Relaxed structures: I-4 ZnGa2S4(100) on F-43m BeSe(100)

1 cell of ZnGa2S4(100) on 4 of BeSe(100), with [010] along [001]; the film is strained by −0.2% and −2.3% in the plane and +1.5% along its normal. The learned potential PET-MAD placed the film on the substrate, for up to three pairs of terminations. DFT then relaxed up to 6 Å on each side of the interface, with the rest of the substrate held and the rest of the film rigid, and the same atoms of each slab alone.

The interface (28 Be, 14 Ga, 28 S, 28 Se and 7 Zn atoms), relaxed in r2SCAN+rVV10:
105
Lattice="3.6455 3.6455 0 -7.291 7.291 0 0 0 50.4" pbc="T T F"
Se -1.826 3.645 6.668
Se -5.472 7.29 6.668
Be -3.177 3.644 8.216
Be -0.479 3.645 8.218
Be -6.823 7.29 8.216
Be -4.125 7.29 8.218
Se 0.001 1.821 9.373
Se -3.645 5.466 9.373
Se -0.004 5.468 9.374
Se -3.649 9.113 9.374
Be 1.821 1.847 10.674
Be 1.821 5.441 10.669
Be -1.825 5.493 10.674
Be -1.824 9.086 10.669
Se -1.822 3.642 11.941
Se -5.468 7.287 11.941
Se 1.823 3.645 11.964
Se -1.822 7.291 11.964
Be 0 0 13.232
Be -3.645 3.645 13.232
Be 0 3.646 13.232
Be -3.646 7.291 13.232
Se 0 1.823 14.521
Se -3.645 5.468 14.521
Se 0 5.468 14.521
Se -3.646 9.114 14.521
Be -1.823 1.823 15.809
Be 1.823 1.823 15.809
Be -5.468 5.468 15.809
Be -1.823 5.468 15.809
Se -1.823 3.646 17.098
Se 1.823 3.646 17.098
Se -5.468 7.291 17.098
Se -1.823 7.291 17.098
Be 0 0 18.387
Be -3.645 3.645 18.387
Be 0 3.646 18.387
Be -3.646 7.291 18.387
Se -0.001 1.824 19.666
Se -3.643 5.467 19.663
Se -0.003 5.466 19.675
Se -3.643 9.116 19.673
Be -5.454 5.487 20.947
Be -1.833 5.456 20.949
Be 1.817 1.836 20.955
Be 1.827 5.452 20.955
Se -1.827 3.637 22.244
Se 1.824 3.65 22.241
Se -5.465 7.301 22.227
Se -1.823 7.29 22.228
Be 0.002 3.582 23.54
Be -0.009 7.195 23.489
Be -3.647 7.456 23.495
Be -7.286 7.292 23.566
Se -3.671 5.479 24.719
S 0.005 5.45 24.714
S -3.739 9.139 24.705
Se 0.172 1.815 24.789
Zn -1.735 1.804 26.136
Ga -2.028 9.122 26.13
Ga -1.752 5.469 26.179
S -5.535 7.341 27.424
S 1.782 3.545 27.479
S -1.92 3.679 27.542
S -1.756 7.312 27.488
Ga -0.035 3.641 28.831
Ga 3.606 3.636 28.825
Zn -3.678 7.239 28.817
S -3.685 5.341 30.146
S -0.058 5.534 30.099
S 0.065 1.814 30.184
S -3.748 9.113 30.207
Ga -1.857 5.449 31.491
Zn 1.795 5.44 31.497
Ga -1.868 9.107 31.494
S 1.78 3.53 32.822
S -5.526 7.345 32.777
S -1.772 7.278 32.845
S -1.927 3.652 32.891
Ga -0.046 3.638 34.174
Ga 3.611 3.626 34.171
Zn -3.674 7.262 34.177
S 0.051 1.809 35.525
S -3.688 5.352 35.501
S -0.058 5.522 35.456
S -3.75 9.121 35.57
Ga -1.857 5.449 36.851
Zn 1.795 5.44 36.857
Ga -1.868 9.107 36.854
S -5.543 7.353 38.122
S 1.782 3.534 38.184
S -1.921 3.647 38.249
S -1.776 7.284 38.207
Ga 3.608 3.648 39.529
Ga -0.034 3.658 39.543
Zn -3.711 7.268 39.51
S -0.15 5.508 40.84
S 0.063 1.811 40.9
S -3.577 5.395 40.859
S -3.768 9.138 40.945
Ga -1.812 8.585 41.896
Zn -1.91 2.278 42.01
Ga -1.833 5.38 42.487
S -1.967 7.319 43.631
S -1.742 3.596 43.74

The strained slab of I-4 ZnGa2S4(100) alone (14 Ga, 28 S and 7 Zn atoms), relaxed in r2SCAN+rVV10:
49
Lattice="3.6455 3.6455 0 -7.291 7.291 0 0 0 33.6" pbc="T T F"
S 0.004 5.322 7.231
S -3.723 5.559 7.347
Ga -1.782 5.422 8.475
Zn 1.317 5.515 8.968
Ga -4.993 5.395 9.078
S -5.546 7.358 10.029
S 1.785 3.531 10.078
S -1.914 3.747 10.143
S -1.806 7.17 10.116
Ga -0.061 3.625 11.433
Ga 3.594 3.632 11.448
Zn -3.675 7.309 11.467
S -0.052 5.516 12.726
S 0.061 1.81 12.797
S -3.693 5.366 12.766
S -3.765 9.14 12.858
Zn 1.797 5.442 14.123
Ga -1.855 5.451 14.117
Ga -1.866 9.109 14.12
S 1.782 3.532 15.447
S -5.524 7.347 15.402
S -1.925 3.655 15.516
S -1.77 7.28 15.471
Ga -0.044 3.641 16.8
Ga 3.614 3.629 16.797
Zn -3.671 7.265 16.803
S -3.686 5.355 18.127
S -0.055 5.524 18.082
S 0.053 1.812 18.151
S -3.747 9.123 18.196
Zn 1.797 5.442 19.483
Ga -1.855 5.451 19.476
Ga -1.866 9.109 19.48
S -5.541 7.355 20.747
S 1.784 3.537 20.809
S -1.773 7.286 20.833
S -1.919 3.65 20.874
Zn -3.709 7.271 22.136
Ga -0.032 3.661 22.169
Ga 3.61 3.65 22.154
S 0.065 1.814 23.526
S -3.575 5.397 23.485
S -0.148 5.511 23.465
S -3.766 9.141 23.571
Ga -1.81 8.588 24.521
Zn -1.908 2.28 24.636
Ga -1.831 5.383 25.113
S -1.965 7.322 26.257
S -1.74 3.599 26.365

The interface (28 Be, 14 Ga, 28 S, 28 Se and 7 Zn atoms), relaxed in r2SCAN+rVV10:
105
Lattice="3.6455 3.6455 0 -7.291 7.291 0 0 0 50.4" pbc="T T F"
Be -1.81 5.47 6.789
Be -5.456 9.116 6.789
Se -1.821 3.479 6.864
Se 1.823 3.814 6.864
Se -5.467 7.125 6.864
Se -1.823 7.46 6.864
Be 0.001 0 8.2
Be -3.644 3.646 8.2
Be 0.001 3.641 8.202
Be -3.645 7.287 8.202
Se 0.007 1.82 9.509
Se -3.639 5.465 9.509
Se -0.006 5.467 9.506
Se -3.651 9.113 9.506
Be -1.823 1.823 10.785
Be 1.823 1.823 10.794
Be -5.468 5.469 10.785
Be -1.822 5.468 10.794
Se -1.823 3.646 12.069
Se 1.823 3.646 12.069
Se -5.468 7.291 12.069
Se -1.823 7.291 12.069
Be 0 0 13.358
Be -3.645 3.645 13.358
Be 0 3.646 13.358
Be -3.646 7.291 13.358
Se 0 1.823 14.646
Se -3.645 5.468 14.646
Se 0 5.468 14.646
Se -3.646 9.114 14.646
Be -1.823 1.823 15.935
Be 1.823 1.823 15.935
Be -5.468 5.468 15.935
Be -1.823 5.468 15.935
Se -1.823 3.646 17.224
Se 1.823 3.646 17.224
Se -5.468 7.291 17.224
Se -1.823 7.291 17.224
Be -3.646 3.647 18.509
Be 0.003 3.64 18.516
Be 3.644 3.645 18.518
Be -3.649 7.297 18.516
Se 0.023 1.817 19.806
Se -3.669 5.47 19.793
Se 0.025 5.471 19.789
Se -3.672 9.117 19.806
Be -1.818 5.468 21.04
Be -1.779 1.787 21.097
Be -1.876 9.136 21.097
Be 1.818 1.828 21.152
Se -1.854 3.648 22.347
Se -1.754 7.3 22.349
Se 1.969 3.635 22.461
Se -5.591 7.285 22.492
Be 0.044 4.044 23.088
Be -3.65 6.883 23.051
S -3.6 5.333 24.558
S 0.082 5.522 24.585
Ga -1.741 5.47 25.819
Ga -5.191 5.507 26.066
Zn 1.578 5.462 26.191
S -5.491 7.43 27.216
S 1.883 3.5 27.302
S -1.764 7.29 27.287
S -1.82 3.725 27.382
Zn -3.624 7.309 28.65
Ga 0.036 3.642 28.663
Ga -7.246 7.295 28.666
S 0.022 5.546 29.926
S 0.145 1.824 30.022
S -3.619 5.384 29.965
S -3.686 9.15 30.059
Zn -1.775 1.816 31.326
Ga -5.439 5.483 31.323
Ga -1.782 5.471 31.32
S -5.45 7.367 32.605
S 1.855 3.552 32.65
S -1.851 3.674 32.719
S -1.696 7.3 32.674
Ga 0.03 3.66 34.003
Ga -7.25 7.294 34
Zn -3.598 7.284 34.006
S -3.613 5.374 35.33
S 0.018 5.544 35.285
S 0.126 1.831 35.354
S -3.674 9.143 35.399
Zn -1.775 1.816 36.686
Ga -5.439 5.483 36.683
Ga -1.782 5.471 36.679
S 1.857 3.556 38.013
S -1.7 7.306 38.036
S -5.468 7.375 37.95
S -1.846 3.669 38.077
Zn -3.636 7.29 39.339
Ga 0.042 3.68 39.372
Ga -7.253 7.315 39.357
S 0.138 1.833 40.729
S -3.502 5.417 40.688
S -0.074 5.53 40.668
S -3.693 9.16 40.774
Ga -1.737 8.607 41.724
Zn -1.835 2.3 41.839
Ga -1.758 5.402 42.316
S -1.891 7.341 43.46
S -1.667 3.618 43.568
